Relaxed structures: Mo(110) on N-ended TaN(11−21) (ε-TaN structure)

The metal film is strained to fit the substrate, and the learned potential PET-MAD placed it. DFT then relaxed the substrate's upper half and the film's two nearest planes, with the rest of the film rigid.

The substrate's slab alone (30 N and 30 Ta atoms), relaxed in r2SCAN+rVV10:
60
Lattice="5.9465 0 0 1.6911 11.7721 0 0 0 27.9413" pbc="T T F"
N 3.052 0.586 5.503
Ta 0.936 1.137 5.503
N 5.776 2.947 5.5
Ta 5.533 5.121 5.502
N 3.898 6.472 5.503
Ta 1.782 7.023 5.503
N 6.622 8.833 5.5
Ta 6.379 11.007 5.502
N 1.604 5.009 5.946
N 2.45 10.895 5.946
Ta 4.017 2.227 6.273
Ta 4.863 8.114 6.273
Ta 0.992 3.452 7.27
Ta 3.235 5.393 7.268
Ta 1.837 9.338 7.27
Ta 4.081 11.279 7.268
N 1.209 1.311 7.514
N 5.324 4.874 7.514
N 2.055 7.197 7.514
N 6.17 10.76 7.514
N 3.093 3.297 7.776
N 3.938 9.183 7.776
Ta 5.368 0.669 8.24
Ta 6.213 6.555 8.24
Ta 2.4 1.805 9.216
Ta 4.664 3.767 9.216
Ta 3.246 7.691 9.216
Ta 5.51 9.653 9.216
N 0.802 3.241 9.424
N 3.469 5.553 9.424
N 1.648 9.127 9.424
N 4.315 11.439 9.424
N 4.484 1.687 9.768
N 5.33 7.573 9.768
Ta 1.693 4.899 10.209
Ta 2.532 10.788 10.218
Ta 3.83 0.143 11.141
Ta 6.11 2.102 11.133
Ta 4.702 6.025 11.134
Ta 6.963 7.989 11.133
N 4.863 3.913 11.335
N 5.693 9.8 11.332
N 2.223 1.572 11.382
N 3.086 7.46 11.397
N 5.883 0.076 11.773
N 6.755 5.959 11.769
Ta 3.082 3.241 12.142
Ta 3.956 9.103 12.237
Ta 2.503 6.09 13.04
Ta 1.62 0.188 13.062
Ta 6.073 4.221 13.136
Ta 6.874 10.131 13.098
N 4.536 5.803 13.287
N 5.338 11.76 13.299
Ta 5.025 1.428 13.619
N 2.123 4.222 13.554
Ta 5.843 7.286 13.61
N 2.905 10.119 13.591
N 5.623 9.087 14.143
N 5.063 3.157 14.363

The substrate's slab alone (30 N and 30 Ta atoms), relaxed in r2SCAN+rVV10:
60
Lattice="5.9465 0 0 1.6911 11.7721 0 0 0 27.9413" pbc="T T F"
N 3.052 0.586 5.503
Ta 0.936 1.137 5.503
N 5.776 2.947 5.5
Ta 5.533 5.121 5.502
N 3.898 6.472 5.503
Ta 1.782 7.023 5.503
N 6.622 8.833 5.5
Ta 6.379 11.007 5.502
N 1.604 5.009 5.946
N 2.45 10.895 5.946
Ta 4.017 2.227 6.273
Ta 4.863 8.114 6.273
Ta 0.992 3.452 7.27
Ta 3.235 5.393 7.268
Ta 1.837 9.338 7.27
Ta 4.081 11.279 7.268
N 1.209 1.311 7.514
N 5.324 4.874 7.514
N 2.055 7.197 7.514
N 6.17 10.76 7.514
N 3.093 3.297 7.776
N 3.938 9.183 7.776
Ta 5.368 0.669 8.24
Ta 6.213 6.555 8.24
Ta 2.4 1.805 9.216
Ta 4.664 3.767 9.216
Ta 3.246 7.691 9.216
Ta 5.51 9.653 9.216
N 0.802 3.241 9.424
N 3.469 5.553 9.424
N 1.648 9.127 9.424
N 4.315 11.439 9.424
N 4.484 1.687 9.768
N 5.33 7.573 9.768
Ta 1.689 4.9 10.219
Ta 2.535 10.787 10.219
Ta 3.845 0.139 11.139
Ta 6.112 2.103 11.135
Ta 4.69 6.025 11.139
Ta 6.958 7.989 11.135
N 4.857 3.913 11.339
N 5.702 9.8 11.339
N 2.229 1.566 11.388
N 3.075 7.452 11.388
N 5.895 0.076 11.774
N 6.741 5.962 11.774
Ta 3.085 3.231 12.165
Ta 3.931 9.117 12.165
Ta 1.643 0.186 13.054
Ta 6.051 4.229 13.135
Ta 2.489 6.072 13.054
Ta 6.897 10.115 13.135
N 4.514 5.834 13.3
N 5.36 11.72 13.3
Ta 5.023 1.413 13.617
N 2.099 4.216 13.565
Ta 5.869 7.299 13.617
N 2.944 10.102 13.565
N 4.994 3.162 14.316
N 5.84 9.048 14.316

The strained film alone (40 Mo atoms), relaxed in r2SCAN+rVV10:
40
Lattice="5.9465 0 0 1.6911 11.7721 0 0 0 27.9413" pbc="T T F"
Mo 1.506 1.665 16.753
Mo 4.479 1.665 16.753
Mo 3.033 4.019 16.753
Mo 6.007 4.019 16.753
Mo 1.588 6.373 16.753
Mo 4.561 6.373 16.753
Mo 3.115 8.728 16.753
Mo 6.088 8.728 16.753
Mo 1.669 11.082 16.753
Mo 4.643 11.082 16.753
Mo 2.992 1.665 18.855
Mo 5.966 1.665 18.855
Mo 1.547 4.019 18.855
Mo 4.52 4.019 18.855
Mo 3.074 6.374 18.855
Mo 6.047 6.374 18.855
Mo 1.628 8.728 18.855
Mo 4.602 8.728 18.855
Mo 3.156 11.082 18.855
Mo 6.129 11.082 18.855
Mo 1.507 1.665 21.086
Mo 4.48 1.665 21.086
Mo 3.034 4.02 21.086
Mo 6.008 4.02 21.086
Mo 1.589 6.374 21.086
Mo 4.562 6.374 21.086
Mo 3.116 8.729 21.086
Mo 6.089 8.729 21.086
Mo 1.671 11.083 21.086
Mo 4.644 11.083 21.086
Mo 2.993 1.665 23.309
Mo 5.967 1.665 23.309
Mo 1.548 4.02 23.309
Mo 4.521 4.02 23.309
Mo 3.075 6.374 23.309
Mo 6.049 6.374 23.309
Mo 1.63 8.729 23.309
Mo 4.603 8.729 23.309
Mo 3.157 11.083 23.309
Mo 6.13 11.083 23.309
